Relaxed structures from a DFT study of these cases:
- MoO2Cl2 adsorbed on a full inhibitor layer of 3-hexyne (bound by hexyne → C6H9* + ½ H2; 3.0 per nm²) on bare Pt(111)
- the reaction MoO2Cl2 → MoO2Cl* + Cl* at a full inhibitor layer of 3-hexyne (bound by hexyne → C6H9* + ½ H2; 3.0 per nm²) on bare Pt(111)
- MoO2Cl2 adsorbed on a full inhibitor layer of 3-hexyne (bound by hexyne → C6H9* + ½ H2; 3.0 per nm²), less one molecule per cell, on bare Pt(111)
- the reaction MoO2Cl2 → MoO2Cl* + Cl* at a full inhibitor layer of 3-hexyne (bound by hexyne → C6H9* + ½ H2; 3.0 per nm²), less one molecule per cell, on bare Pt(111)

They can include metastable forms and reference structures, such as a clean host or a free molecule. Learned potentials proposed many of the starting structures, and made any amorphous part.

A slab (C30H45Pt100), relaxed in r2SCAN+rVV10 with the first 50 atoms held:
175
Lattice="13.878 0 0 -6.939 12.0187 0 0 0 25" pbc="T T F"
Pt 0 1.602 6
Pt 2.776 1.602 6
Pt 5.551 1.602 6
Pt 8.327 1.602 6
Pt 11.102 1.602 6
Pt -1.388 4.006 6
Pt 1.388 4.006 6
Pt 4.163 4.006 6
Pt 6.939 4.006 6
Pt 9.715 4.006 6
Pt -2.776 6.41 6
Pt 0 6.41 6
Pt 2.776 6.41 6
Pt 5.551 6.41 6
Pt 8.327 6.41 6
Pt -4.163 8.814 6
Pt -1.388 8.814 6
Pt 1.388 8.814 6
Pt 4.163 8.814 6
Pt 6.939 8.814 6
Pt -5.551 11.217 6
Pt -2.776 11.217 6
Pt 0 11.217 6
Pt 2.776 11.217 6
Pt 5.551 11.217 6
Pt 1.388 0.801 8.266
Pt 4.163 0.801 8.266
Pt 6.939 0.801 8.266
Pt 9.715 0.801 8.266
Pt 12.49 0.801 8.266
Pt 0 3.205 8.266
Pt 2.776 3.205 8.266
Pt 5.551 3.205 8.266
Pt 8.327 3.205 8.266
Pt 11.102 3.205 8.266
Pt -1.388 5.609 8.266
Pt 1.388 5.609 8.266
Pt 4.163 5.609 8.266
Pt 6.939 5.609 8.266
Pt 9.715 5.609 8.266
Pt -2.776 8.012 8.266
Pt 0 8.012 8.266
Pt 2.776 8.012 8.266
Pt 5.551 8.012 8.266
Pt 8.327 8.012 8.266
Pt -4.163 10.416 8.266
Pt -1.388 10.416 8.266
Pt 1.388 10.416 8.266
Pt 4.163 10.416 8.266
Pt 6.939 10.416 8.266
Pt 2.743 0.038 10.54
Pt 5.508 0.025 10.529
Pt 1.398 2.419 10.491
Pt 6.885 2.413 10.536
Pt 9.673 2.428 10.471
Pt -1.398 2.464 10.473
Pt 8.286 4.798 10.539
Pt 11.07 4.837 10.527
Pt -1.351 7.174 10.519
Pt 6.918 7.216 10.537
Pt 0.024 9.588 10.498
Pt 2.771 9.565 10.548
Pt 5.546 9.575 10.541
Pt -2.782 9.653 10.491
Pt 6.943 11.95 10.542
Pt 1.432 11.981 10.529
Pt 4.18 11.989 10.468
Pt 4.143 2.427 10.581
Pt 0.061 4.802 10.581
Pt 2.801 4.822 10.608
Pt 5.494 4.819 10.562
Pt 1.392 7.187 10.64
Pt 4.155 7.218 10.637
Pt -4.098 7.255 10.638
Pt 8.332 9.583 10.55
Pt 11.035 1.618 12.638
Pt -0.099 1.58 12.659
Pt 8.247 1.59 12.734
Pt -1.398 8.853 12.69
Pt -0.055 11.242 12.724
Pt -1.478 3.954 12.84
Pt 6.924 4.02 12.846
Pt 8.314 6.445 12.752
Pt 5.526 11.277 12.841
Pt 2.656 1.528 12.87
Pt 5.5 1.549 12.944
Pt 9.617 3.943 12.884
Pt 1.25 4.018 12.886
Pt 5.511 6.463 12.949
Pt 4.084 8.819 12.927
Pt 6.86 8.805 12.936
Pt -5.644 11.178 12.91
Pt -2.798 11.244 12.863
Pt 2.687 11.286 12.891
Pt 4.108 4.036 13.04
Pt -2.843 6.419 12.957
Pt -0.033 6.459 12.981
Pt -4.155 8.783 12.971
Pt 1.288 8.844 12.985
Pt 2.7 6.474 13.051
C 2.041 2.599 14.442
C -2.007 5.021 14.43
C 3.583 10.055 14.439
C 4.296 11.254 14.422
C 2.67 3.84 14.469
C 5.58 4.096 14.465
C 6.176 5.366 14.505
C -1.31 6.23 14.514
C -4.831 10.168 14.471
C -3.458 10.394 14.537
C 9.819 3.629 14.913
C 5.472 1.627 14.999
C 6.823 9.107 14.974
C 1.296 9.248 15.017
H 9.97 2.56 15.06
C 2.824 6.273 15.096
H 6.088 9.885 15.141
H 11.611 1.192 15.188
H 0.431 1.393 15.164
H 0.653 10.123 15.151
H 4.483 1.271 15.283
H 6.228 0.931 15.366
H 8.867 3.891 15.37
H 3.822 6.62 15.359
H 7.634 6.647 15.422
H 6.457 8.2 15.441
H -1.596 9.89 15.404
C 5.71 3.039 15.523
C 10.97 4.451 15.485
H 2.091 6.946 15.529
H -1.05 8.097 15.503
H 0.851 8.402 15.536
C 8.173 9.533 15.52
C 2.698 9.558 15.536
C 11.303 0.213 15.567
C 1.194 2.065 15.567
C 2.586 4.845 15.572
C 6.974 5.823 15.699
C -1.384 7.09 15.74
C -2.527 10.365 15.716
H 6.72 3.117 15.944
H 8.708 8.667 15.921
H -2.244 11.412 15.869
H 10.295 0.333 15.983
H 0.664 2.901 16.042
H 1.589 4.757 16.017
H 7.627 5.003 16.011
H -2.442 7.173 16.013
H 3.16 8.662 15.961
H 2.504 0.445 16.135
H 10.578 5.279 16.09
H 11.582 3.832 16.157
H 5.014 3.255 16.346
H 2.646 10.3 16.345
H 6.352 11.745 16.278
H 3.304 4.583 16.363
H -5.846 10.233 16.357
C 2.039 1.318 16.597
H 0.471 6.485 16.698
H 5.407 7.01 16.659
C 5.333 11.795 16.665
C 6.092 6.195 16.894
C -0.595 6.533 16.922
H 2.832 1.952 17.002
H -3.307 8.766 16.998
C -3.009 9.811 17.055
H 5.076 10.811 17.065
H 5.495 5.343 17.223
H -0.927 5.526 17.185
H 1.417 0.979 17.428
H -3.85 10.382 17.449
H 12.255 0.496 17.486
H 6.717 6.512 17.732
H -0.726 7.172 17.798
H -2.192 9.884 17.776

A slab (C24Cl2H36MoO2Pt100), relaxed in r2SCAN+rVV10 with the first 50 atoms held:
165
Lattice="13.878 0 0 -6.939 12.0187 0 0 0 25" pbc="T T F"
Pt 0 1.602 6
Pt 2.776 1.602 6
Pt 5.551 1.602 6
Pt 8.327 1.602 6
Pt 11.102 1.602 6
Pt -1.388 4.006 6
Pt 1.388 4.006 6
Pt 4.163 4.006 6
Pt 6.939 4.006 6
Pt 9.715 4.006 6
Pt -2.776 6.41 6
Pt 0 6.41 6
Pt 2.776 6.41 6
Pt 5.551 6.41 6
Pt 8.327 6.41 6
Pt -4.163 8.814 6
Pt -1.388 8.814 6
Pt 1.388 8.814 6
Pt 4.163 8.814 6
Pt 6.939 8.814 6
Pt -5.551 11.217 6
Pt -2.776 11.217 6
Pt 0 11.217 6
Pt 2.776 11.217 6
Pt 5.551 11.217 6
Pt 1.388 0.801 8.266
Pt 4.163 0.801 8.266
Pt 6.939 0.801 8.266
Pt 9.715 0.801 8.266
Pt 12.49 0.801 8.266
Pt 0 3.205 8.266
Pt 2.776 3.205 8.266
Pt 5.551 3.205 8.266
Pt 8.327 3.205 8.266
Pt 11.102 3.205 8.266
Pt -1.388 5.609 8.266
Pt 1.388 5.609 8.266
Pt 4.163 5.609 8.266
Pt 6.939 5.609 8.266
Pt 9.715 5.609 8.266
Pt -2.776 8.012 8.266
Pt 0 8.012 8.266
Pt 2.776 8.012 8.266
Pt 5.551 8.012 8.266
Pt 8.327 8.012 8.266
Pt -4.163 10.416 8.266
Pt -1.388 10.416 8.266
Pt 1.388 10.416 8.266
Pt 4.163 10.416 8.266
Pt 6.939 10.416 8.266
Pt 11.12 0.008 10.493
Pt 1.39 2.422 10.505
Pt 4.155 2.381 10.536
Pt 6.898 2.38 10.515
Pt 9.677 2.437 10.489
Pt -1.396 2.464 10.496
Pt -2.79 4.836 10.525
Pt 5.5 4.801 10.522
Pt 8.283 4.807 10.516
Pt 2.762 4.852 10.522
Pt -1.359 7.202 10.527
Pt 6.925 7.234 10.484
Pt 4.094 7.276 10.541
Pt 2.738 9.627 10.54
Pt 5.54 9.611 10.542
Pt 8.311 9.612 10.535
Pt -2.795 9.65 10.496
Pt 2.735 0.024 10.566
Pt 0.05 4.811 10.598
Pt -4.104 7.223 10.566
Pt 1.357 7.216 10.635
Pt -0.004 9.644 10.561
Pt -1.435 12.012 10.587
Pt 1.404 12.004 10.572
Pt 6.95 11.971 10.615
Pt -0.11 1.652 12.726
Pt 11.02 1.697 12.702
Pt 8.234 6.443 12.74
Pt 5.48 6.466 12.708
Pt -1.472 8.894 12.733
Pt 8.255 1.683 12.786
Pt 4.084 4.062 12.808
Pt 6.864 4.1 12.812
Pt -4.271 8.781 12.801
Pt 2.673 1.622 12.856
Pt -1.471 4.035 12.86
Pt 9.603 4.027 12.869
Pt 1.276 4.082 12.946
Pt -2.891 6.479 12.935
Pt 6.803 8.795 12.919
Pt 4.067 8.875 12.884
Pt -2.86 11.265 12.937
Pt -0.109 11.314 12.894
Pt 2.677 11.334 12.882
Pt 5.523 11.313 12.894
Pt 5.479 1.676 12.956
Pt -0.04 6.508 12.973
Pt 2.749 6.507 13.006
Pt 1.274 8.861 12.954
Pt -5.667 11.248 13.053
C 2.889 3.907 14.413
C -2.02 5.14 14.432
C -4.79 9.815 14.427
C 3.543 10.07 14.422
C 4.261 11.265 14.439
C 2.179 2.715 14.459
C -1.334 6.352 14.503
C -3.943 10.905 14.582
C 9.635 4.089 14.931
O 6.617 3.998 14.969
C 3.253 6.31 15.015
C 6.89 8.691 14.979
C 1.351 8.972 15.01
H 4.287 6.647 15.123
H 11.495 1.209 15.226
H 8.847 4.791 15.204
Cl -0.065 11.856 15.233
Mo 6.244 2.313 15.309
H -0.576 2.682 15.337
H 9.359 3.097 15.279
H 6.646 7.672 15.286
H 6.112 9.367 15.331
H 0.514 9.592 15.314
H 1.175 7.967 15.376
H -1.052 8.247 15.444
H 1.244 1.134 15.522
C 10.985 4.529 15.48
C 3.081 4.884 15.519
C 8.266 9.127 15.48
C 2.664 9.563 15.519
C 11.259 0.205 15.595
H 2.611 6.987 15.566
C 1.484 2.185 15.685
C -1.387 7.245 15.711
H 3.804 0.431 15.83
H 8.839 8.249 15.802
H 11.519 3.671 15.901
C -3.642 11.494 15.922
H -2.435 7.348 16.016
H 10.268 0.268 16.061
C 0.2 2.91 16.072
H 0.317 3.995 16.085
H 3.964 4.562 16.085
H 3.238 8.819 16.084
H 6.36 11.755 16.148
O 4.794 2.293 16.169
H 2.229 4.813 16.204
H -1.919 10.202 16.196
H 2.452 10.388 16.211
H 10.838 5.242 16.302
H 8.16 9.782 16.355
H -4.586 11.673 16.45
H 2.217 2.238 16.498
H 0.458 6.46 16.557
C 5.371 11.786 16.615
C -2.801 10.514 16.751
C -0.563 6.686 16.872
H -3.374 9.625 17.019
H 5.149 10.792 17.01
Cl 7.805 2.095 17.066
H -0.135 2.581 17.058
H -0.999 5.764 17.259
H 12.34 0.466 17.453
H -0.515 7.411 17.687
H -2.469 11.002 17.669

A slab (C24Cl2H36MoO2Pt100), relaxed in r2SCAN+rVV10 with the first 50 atoms held:
165
Lattice="13.878 0 0 -6.939 12.0187 0 0 0 25" pbc="T T F"
Pt 0 1.602 6
Pt 2.776 1.602 6
Pt 5.551 1.602 6
Pt 8.327 1.602 6
Pt 11.102 1.602 6
Pt -1.388 4.006 6
Pt 1.388 4.006 6
Pt 4.163 4.006 6
Pt 6.939 4.006 6
Pt 9.715 4.006 6
Pt -2.776 6.41 6
Pt 0 6.41 6
Pt 2.776 6.41 6
Pt 5.551 6.41 6
Pt 8.327 6.41 6
Pt -4.163 8.814 6
Pt -1.388 8.814 6
Pt 1.388 8.814 6
Pt 4.163 8.814 6
Pt 6.939 8.814 6
Pt -5.551 11.217 6
Pt -2.776 11.217 6
Pt 0 11.217 6
Pt 2.776 11.217 6
Pt 5.551 11.217 6
Pt 1.388 0.801 8.266
Pt 4.163 0.801 8.266
Pt 6.939 0.801 8.266
Pt 9.715 0.801 8.266
Pt 12.49 0.801 8.266
Pt 0 3.205 8.266
Pt 2.776 3.205 8.266
Pt 5.551 3.205 8.266
Pt 8.327 3.205 8.266
Pt 11.102 3.205 8.266
Pt -1.388 5.609 8.266
Pt 1.388 5.609 8.266
Pt 4.163 5.609 8.266
Pt 6.939 5.609 8.266
Pt 9.715 5.609 8.266
Pt -2.776 8.012 8.266
Pt 0 8.012 8.266
Pt 2.776 8.012 8.266
Pt 5.551 8.012 8.266
Pt 8.327 8.012 8.266
Pt -4.163 10.416 8.266
Pt -1.388 10.416 8.266
Pt 1.388 10.416 8.266
Pt 4.163 10.416 8.266
Pt 6.939 10.416 8.266
Pt 11.111 0.011 10.496
Pt 1.361 2.425 10.492
Pt 4.13 2.385 10.497
Pt 6.887 2.378 10.546
Pt 9.64 2.43 10.522
Pt -1.419 2.459 10.496
Pt 5.505 4.806 10.517
Pt 8.282 4.81 10.522
Pt 11.073 4.826 10.523
Pt 2.745 4.866 10.501
Pt -1.36 7.197 10.524
Pt 6.93 7.239 10.481
Pt 4.092 7.283 10.535
Pt -2.791 9.637 10.49
Pt 2.734 9.643 10.54
Pt 5.54 9.613 10.541
Pt 8.313 9.612 10.539
Pt 2.722 0.017 10.552
Pt 8.34 0.013 10.603
Pt 0.038 4.814 10.599
Pt -4.103 7.221 10.571
Pt 1.359 7.224 10.636
Pt 0.004 9.649 10.565
Pt -1.434 12 10.599
Pt 6.941 11.968 10.623
Pt -0.149 1.652 12.737
Pt 11.005 1.706 12.712
Pt 4.06 4.099 12.746
Pt 5.474 6.495 12.705
Pt 8.237 6.456 12.737
Pt -1.465 8.877 12.73
Pt 2.572 1.583 12.812
Pt 5.316 1.635 12.838
Pt 6.81 4.132 12.831
Pt -4.27 8.776 12.815
Pt 8.225 1.696 12.917
Pt -1.47 4.036 12.853
Pt 9.598 4.034 12.892
Pt 1.274 4.08 12.949
Pt -2.883 6.471 12.943
Pt 6.804 8.803 12.925
Pt 4.065 8.874 12.876
Pt -2.886 11.209 12.911
Pt -0.094 11.284 12.919
Pt 2.675 11.337 12.898
Pt 5.498 11.315 12.898
Pt -0.03 6.505 12.967
Pt 2.75 6.505 13.025
Pt 1.282 8.849 12.961
Pt -5.699 11.224 13.063
C 2.193 2.696 14.433
C 2.936 3.867 14.38
C -1.978 5.135 14.437
C -4.795 9.823 14.441
C 3.551 10.039 14.434
C -1.309 6.352 14.507
C 4.246 11.245 14.454
C -3.924 10.896 14.583
O 5.159 1.933 14.976
Mo 6.857 2.339 15.009
O 6.813 4.099 14.99
C 9.672 4.157 14.954
C 3.274 6.259 15.029
C 6.891 8.691 14.987
C 1.385 8.89 15.018
H 11.444 1.191 15.245
H 8.944 4.926 15.211
H 4.272 6.686 15.156
H 6.658 7.668 15.288
H 6.103 9.356 15.339
H 0.542 9.485 15.347
Cl 0.157 11.74 15.257
H -0.525 2.686 15.357
H 9.345 3.203 15.368
H 1.232 7.872 15.35
H 1.287 1.127 15.538
C 11.049 4.506 15.488
C 3.227 4.807 15.495
H -1.039 8.242 15.458
C 8.261 9.14 15.496
C 2.693 9.491 15.527
C 11.244 0.179 15.615
H 2.569 6.854 15.598
C 1.53 2.18 15.683
C -1.364 7.237 15.72
H 3.898 0.415 15.787
H 11.559 3.606 15.842
H 8.836 8.27 15.834
H 4.197 4.504 15.913
C -3.576 11.494 15.909
H -2.412 7.328 16.029
H 10.261 0.209 16.101
C 0.257 2.914 16.085
H 0.386 3.997 16.091
H 3.287 8.738 16.061
H 6.367 11.774 16.117
H -1.847 10.211 16.159
H 2.477 10.291 16.244
H 2.482 4.677 16.29
H -2.926 5.176 16.352
H 8.146 9.807 16.362
H 2.278 2.239 16.484
H -4.502 11.698 16.459
H 0.48 6.431 16.552
C 5.39 11.786 16.609
C -2.734 10.5 16.719
C -0.532 6.679 16.877
H -3.303 9.602 16.963
H 5.2 10.789 17.013
H -0.072 2.591 17.076
Cl 7.691 2.167 17.183
H -0.976 5.768 17.283
H 12.367 0.469 17.444
H -2.407 10.968 17.649
H -0.461 7.413 17.682

A slab (C24Cl2H36MoO2Pt100), relaxed in r2SCAN+rVV10 with the first 50 atoms held:
165
Lattice="13.878 0 0 -6.939 12.0187 0 0 0 25" pbc="T T F"
Pt 0 1.602 6
Pt 2.776 1.602 6
Pt 5.551 1.602 6
Pt 8.327 1.602 6
Pt 11.102 1.602 6
Pt -1.388 4.006 6
Pt 1.388 4.006 6
Pt 4.163 4.006 6
Pt 6.939 4.006 6
Pt 9.715 4.006 6
Pt -2.776 6.41 6
Pt 0 6.41 6
Pt 2.776 6.41 6
Pt 5.551 6.41 6
Pt 8.327 6.41 6
Pt -4.163 8.814 6
Pt -1.388 8.814 6
Pt 1.388 8.814 6
Pt 4.163 8.814 6
Pt 6.939 8.814 6
Pt -5.551 11.217 6
Pt -2.776 11.217 6
Pt 0 11.217 6
Pt 2.776 11.217 6
Pt 5.551 11.217 6
Pt 1.388 0.801 8.266
Pt 4.163 0.801 8.266
Pt 6.939 0.801 8.266
Pt 9.715 0.801 8.266
Pt 12.49 0.801 8.266
Pt 0 3.205 8.266
Pt 2.776 3.205 8.266
Pt 5.551 3.205 8.266
Pt 8.327 3.205 8.266
Pt 11.102 3.205 8.266
Pt -1.388 5.609 8.266
Pt 1.388 5.609 8.266
Pt 4.163 5.609 8.266
Pt 6.939 5.609 8.266
Pt 9.715 5.609 8.266
Pt -2.776 8.012 8.266
Pt 0 8.012 8.266
Pt 2.776 8.012 8.266
Pt 5.551 8.012 8.266
Pt 8.327 8.012 8.266
Pt -4.163 10.416 8.266
Pt -1.388 10.416 8.266
Pt 1.388 10.416 8.266
Pt 4.163 10.416 8.266
Pt 6.939 10.416 8.266
Pt 11.119 0.008 10.492
Pt 1.389 2.423 10.507
Pt 4.155 2.371 10.525
Pt 6.898 2.378 10.514
Pt 9.677 2.437 10.49
Pt -1.394 2.465 10.499
Pt -2.79 4.833 10.525
Pt 5.504 4.809 10.516
Pt 8.282 4.808 10.511
Pt 2.76 4.856 10.511
Pt -1.369 7.203 10.52
Pt 6.914 7.235 10.488
Pt -2.803 9.65 10.495
Pt 2.739 9.627 10.546
Pt 5.532 9.608 10.545
Pt 8.302 9.611 10.534
Pt 2.73 0.024 10.569
Pt 0.05 4.812 10.604
Pt -4.112 7.222 10.562
Pt 1.344 7.226 10.625
Pt 4.084 7.277 10.557
Pt -0.007 9.644 10.562
Pt -1.435 12.008 10.583
Pt 1.403 12.002 10.574
Pt 6.948 11.973 10.617
Pt -0.11 1.657 12.735
Pt 11.022 1.7 12.703
Pt 8.218 6.444 12.735
Pt 5.455 6.464 12.737
Pt -1.484 8.895 12.729
Pt 8.257 1.677 12.788
Pt 4.102 4.042 12.757
Pt 6.864 4.096 12.805
Pt -4.284 8.775 12.8
Pt 2.661 1.621 12.866
Pt 5.482 1.66 12.949
Pt -1.463 4.035 12.871
Pt 9.599 4.027 12.863
Pt 1.296 4.081 12.948
Pt -2.901 6.473 12.922
Pt 6.785 8.789 12.922
Pt 4.048 8.864 12.914
Pt -2.871 11.261 12.931
Pt -0.112 11.305 12.893
Pt 2.681 11.335 12.882
Pt 5.522 11.309 12.888
Pt -0.065 6.512 12.962
Pt 2.722 6.494 12.99
Pt 1.267 8.862 12.962
Pt -5.673 11.246 13.049
C 3.022 3.879 14.417
C -2.024 5.144 14.437
C -4.803 9.805 14.425
C 3.538 10.088 14.436
C 4.28 11.27 14.444
C 2.214 2.758 14.472
C -1.361 6.368 14.503
C -3.978 10.915 14.568
O 6.643 3.968 14.948
C 9.604 4.161 14.921
C 2.802 6.229 15.042
C 6.875 8.685 14.981
C 1.345 8.982 15.02
H 11.583 1.212 15.205
H 8.87 4.933 15.156
Cl -0.117 11.817 15.234
Mo 6.257 2.284 15.302
H 9.251 3.208 15.305
H 1.754 6.26 15.335
H 6.631 7.665 15.287
H 6.094 9.358 15.334
H 0.482 9.562 15.328
H 1.226 7.974 15.39
H -1.141 8.294 15.404
H 1.017 1.321 15.484
H -0.34 3.383 15.472
C 10.974 4.517 15.473
C 3.379 4.889 15.453
H 4.471 4.94 15.506
H 3.353 7.062 15.476
C 8.249 9.126 15.481
C 2.63 9.629 15.532
C 11.308 0.222 15.588
C 1.489 2.281 15.701
C -1.479 7.296 15.686
H 3.753 0.465 15.788
H 11.475 3.615 15.837
H 8.822 8.253 15.816
H -2.546 7.397 15.918
C -3.709 11.539 15.9
H 10.32 0.326 16.054
H 6.389 11.695 16.141
O 4.81 2.297 16.166
C 0.435 3.25 16.226
H 3.19 8.933 16.17
H 2.383 10.494 16.161
H 10.866 5.19 16.334
H 8.14 9.792 16.348
H -2.006 10.247 16.283
H 0.852 4.232 16.449
H 3.02 4.582 16.445
H -4.669 11.752 16.383
H 2.259 2.111 16.463
C 5.407 11.784 16.613
H 0.333 6.702 16.748
C -2.907 10.585 16.793
C -0.736 6.806 16.929
Cl 7.837 2.048 17.038
H 5.144 10.813 17.04
H -0.017 2.855 17.14
H -3.493 9.709 17.073
H -1.109 5.836 17.263
H 12.414 0.486 17.43
H -0.868 7.521 17.743
H -2.604 11.104 17.704

A slab (C24Cl2H36MoO2Pt100), relaxed in r2SCAN+rVV10 with the first 50 atoms held:
165
Lattice="13.878 0 0 -6.939 12.0187 0 0 0 25" pbc="T T F"
Pt 0 1.602 6
Pt 2.776 1.602 6
Pt 5.551 1.602 6
Pt 8.327 1.602 6
Pt 11.102 1.602 6
Pt -1.388 4.006 6
Pt 1.388 4.006 6
Pt 4.163 4.006 6
Pt 6.939 4.006 6
Pt 9.715 4.006 6
Pt -2.776 6.41 6
Pt 0 6.41 6
Pt 2.776 6.41 6
Pt 5.551 6.41 6
Pt 8.327 6.41 6
Pt -4.163 8.814 6
Pt -1.388 8.814 6
Pt 1.388 8.814 6
Pt 4.163 8.814 6
Pt 6.939 8.814 6
Pt -5.551 11.217 6
Pt -2.776 11.217 6
Pt 0 11.217 6
Pt 2.776 11.217 6
Pt 5.551 11.217 6
Pt 1.388 0.801 8.266
Pt 4.163 0.801 8.266
Pt 6.939 0.801 8.266
Pt 9.715 0.801 8.266
Pt 12.49 0.801 8.266
Pt 0 3.205 8.266
Pt 2.776 3.205 8.266
Pt 5.551 3.205 8.266
Pt 8.327 3.205 8.266
Pt 11.102 3.205 8.266
Pt -1.388 5.609 8.266
Pt 1.388 5.609 8.266
Pt 4.163 5.609 8.266
Pt 6.939 5.609 8.266
Pt 9.715 5.609 8.266
Pt -2.776 8.012 8.266
Pt 0 8.012 8.266
Pt 2.776 8.012 8.266
Pt 5.551 8.012 8.266
Pt 8.327 8.012 8.266
Pt -4.163 10.416 8.266
Pt -1.388 10.416 8.266
Pt 1.388 10.416 8.266
Pt 4.163 10.416 8.266
Pt 6.939 10.416 8.266
Pt 2.734 0.048 10.539
Pt 5.499 0.001 10.5
Pt 11.134 0.003 10.481
Pt 1.379 2.45 10.49
Pt 4.132 2.445 10.496
Pt 6.915 2.412 10.514
Pt 9.646 2.434 10.53
Pt -1.402 2.478 10.49
Pt 8.297 4.827 10.549
Pt 11.061 4.828 10.537
Pt 2.757 4.877 10.55
Pt -1.401 7.195 10.516
Pt -2.824 9.633 10.484
Pt -0.01 9.604 10.506
Pt 2.754 9.598 10.524
Pt 8.3 9.601 10.541
Pt 1.424 12.001 10.535
Pt 0.034 4.826 10.599
Pt 5.499 4.839 10.564
Pt 1.349 7.225 10.622
Pt 4.134 7.248 10.626
Pt 6.907 7.222 10.562
Pt 9.713 7.211 10.599
Pt 5.543 9.598 10.553
Pt 6.957 11.975 10.595
Pt -0.087 1.664 12.708
Pt 5.467 1.683 12.744
Pt 11.059 1.667 12.672
Pt -1.497 8.909 12.713
Pt -0.103 11.261 12.725
Pt 2.678 1.657 12.833
Pt 6.869 4.005 12.844
Pt -4.282 8.789 12.837
Pt -2.792 11.313 12.845
Pt 2.713 11.301 12.831
Pt 8.227 1.593 12.855
Pt -1.494 4.045 12.883
Pt 9.589 3.967 12.948
Pt 1.25 4.095 12.937
Pt 4.088 4.078 12.863
Pt 8.203 6.39 12.879
Pt -2.933 6.47 12.921
Pt 5.354 6.528 12.919
Pt 4.038 8.9 12.912
Pt 5.568 11.316 12.873
Pt -0.111 6.534 12.952
Pt 2.627 6.524 13.022
Pt 6.837 8.845 12.972
Pt 1.245 8.888 12.966
Pt -5.598 11.278 12.994
C 2.856 3.913 14.439
C -2.057 5.168 14.45
C -4.649 9.942 14.44
C 3.569 10.132 14.437
C 2.148 2.72 14.456
C -1.404 6.401 14.494
C -3.788 11.027 14.527
C 4.365 11.274 14.454
H 10.259 2.618 15.041
C 9.9 3.644 14.971
Mo 6.934 5.417 15.04
C 6.961 9.107 15.031
C 1.276 9.254 15.004
Cl 7.877 0.944 15.096
C 2.571 6.298 15.073
O 5.516 6.44 15.097
H 6.381 10.008 15.203
H 0.554 10.056 15.168
H 11.8 1.169 15.252
H -0.593 2.859 15.307
H 1.528 6.475 15.322
H -1.175 8.345 15.362
H 1.146 1.138 15.474
H 8.957 3.674 15.516
C 10.912 4.633 15.511
C 2.988 4.912 15.537
H 3.209 7.069 15.496
H 6.474 8.268 15.517
H 0.927 8.351 15.497
C 8.389 9.318 15.509
C 2.646 9.687 15.524
C 11.383 0.222 15.602
H 3.854 0.736 15.569
C 1.422 2.178 15.663
C -1.539 7.358 15.653
H -2.613 7.478 15.847
H 8.837 8.355 15.775
H -1.376 10.958 15.786
C -3.396 11.732 15.787
H 10.36 0.426 15.942
H 4.029 4.919 15.86
H 10.395 5.48 15.975
O 8.182 6.129 15.953
C 0.173 2.951 16.081
H 3.134 8.873 16.071
H 0.368 4.017 16.213
H 2.518 10.512 16.238
Cl 6.284 3.602 16.29
H -2.359 4.156 16.294
H 2.392 4.6 16.404
H -5.485 9.942 16.417
H 2.146 2.179 16.488
C -2.239 10.982 16.454
H 6.348 11.675 16.491
H -4.251 11.768 16.47
H -2.524 9.956 16.697
H 0.217 6.724 16.79
C 5.292 11.724 16.767
C -0.853 6.881 16.933
H -0.217 2.548 17.019
H 4.978 10.728 17.085
H -1.282 5.943 17.29
H -1.947 11.491 17.374
H 12.133 0.381 17.618
H -0.977 7.628 17.719
